Relaxed structures: Fm-3m NbN(100) on Pmmn CuTe(001)

4 cells of NbN(100) on 3 of CuTe(001), with [011] along [100]; the film is strained by +2.6% and −4.0% in the plane and +0.6% along its normal. The learned potential PET-MAD placed the film on the substrate, for up to three pairs of terminations. DFT then relaxed up to 6 Å on each side of the interface, with the rest of the substrate held and the rest of the film rigid, and the same atoms of each slab alone.

The interface (12 Cu, 24 N, 24 Nb and 12 Te atoms), relaxed in r2SCAN+rVV10:
72
Lattice="3.1949 0 0 0 11.9533 0 0 0 38.4" pbc="T T F"
Te 1.595 3.971 6.792
Te 1.595 7.956 6.792
Te 1.595 11.94 6.792
Cu 1.599 1.978 8.455
Cu 1.599 5.963 8.455
Cu 1.599 9.947 8.455
Cu 0.006 3.976 8.974
Cu 0.006 7.96 8.974
Cu 0.006 11.945 8.974
Te 3.192 1.985 10.627
Te 3.192 5.969 10.627
Te 3.192 9.953 10.627
Te 1.598 0.013 13.767
Te 1.594 7.935 13.785
Te 1.563 3.985 13.881
Cu 1.591 9.956 15.345
Cu 1.581 1.965 15.45
Cu 1.579 5.988 15.48
Cu 3.186 7.966 15.939
Cu 3.189 11.941 15.92
Cu 3.167 3.977 16.03
Te 0.053 9.962 17.564
Te 3.152 1.916 17.658
Te 3.137 6.03 17.69
N 1.645 8.5 20.367
N 1.662 11.519 20.37
N 1.494 2.556 20.494
N 1.483 5.515 20.531
Nb 0.186 10.006 20.549
Nb 3.145 1.073 20.606
Nb 3.11 7.002 20.62
Nb 3.024 4.032 20.706
Nb 1.551 8.512 22.583
Nb 1.529 11.505 22.577
Nb 1.749 2.517 22.672
Nb 1.764 5.545 22.691
N 0.041 1.03 22.821
N 0.147 4.029 22.844
N 0.06 7.036 22.828
N 3.136 10.008 22.769
N 1.54 2.516 24.92
N 1.538 5.545 24.927
N 1.548 8.533 24.868
N 1.55 11.486 24.865
Nb 3.114 1.01 25.102
Nb 3.117 4.03 25.062
Nb 3.111 7.054 25.101
Nb 3.126 10.011 25.098
N 0.299 1.045 27.18
Nb 1.896 2.539 27.18
N 0.299 4.033 27.18
Nb 1.896 5.527 27.18
N 0.299 7.021 27.18
Nb 1.896 8.516 27.18
N 0.299 10.01 27.18
Nb 1.896 11.504 27.18
N 1.898 2.537 29.349
N 1.898 5.525 29.349
N 1.898 8.513 29.349
N 1.898 11.502 29.349
Nb 0.3 1.042 29.546
Nb 0.3 4.031 29.546
Nb 0.3 7.019 29.546
Nb 0.3 10.007 29.546
Nb 1.898 2.536 31.475
Nb 1.898 5.525 31.475
Nb 1.898 8.513 31.475
Nb 1.898 11.501 31.475
N 0.304 1.044 31.746
N 0.304 4.032 31.746
N 0.304 7.02 31.746
N 0.304 10.009 31.746

The strained slab of Fm-3m NbN(100) alone (24 N and 24 Nb atoms), relaxed in r2SCAN+rVV10:
48
Lattice="3.1949 0 0 0 11.9533 0 0 0 25.6" pbc="T T F"
N 1.532 2.527 7.073
N 1.532 5.515 7.083
N 1.529 8.503 7.073
N 1.529 11.492 7.083
Nb 3.119 1.036 7.43
Nb 3.122 4.016 7.43
Nb 3.118 7.014 7.43
Nb 3.115 9.993 7.43
Nb 1.623 2.527 9.389
Nb 1.624 5.514 9.392
Nb 1.625 8.504 9.389
Nb 1.626 11.491 9.392
N 0.026 1.033 9.549
N 0.025 4.02 9.55
N 0.026 7.009 9.549
N 0.027 9.997 9.549
N 1.509 2.526 11.614
N 1.509 5.515 11.618
N 1.509 8.503 11.614
N 1.509 11.491 11.618
Nb 3.085 1.034 11.825
Nb 3.085 4.019 11.825
Nb 3.085 7.011 11.825
Nb 3.085 9.995 11.825
N 0.291 1.032 13.904
Nb 1.888 2.527 13.904
N 0.291 4.021 13.904
Nb 1.888 5.515 13.904
N 0.291 7.009 13.904
Nb 1.888 8.503 13.904
N 0.291 9.997 13.904
Nb 1.888 11.492 13.904
N 1.889 2.525 16.073
N 1.889 5.513 16.073
N 1.889 8.501 16.073
N 1.889 11.489 16.073
Nb 0.291 1.03 16.27
Nb 0.291 4.018 16.27
Nb 0.291 7.007 16.27
Nb 0.291 9.995 16.27
Nb 1.89 2.524 18.199
Nb 1.89 5.512 18.199
Nb 1.89 8.501 18.199
Nb 1.89 11.489 18.199
N 0.295 1.031 18.47
N 0.295 4.02 18.47
N 0.295 7.008 18.47
N 0.295 9.996 18.47
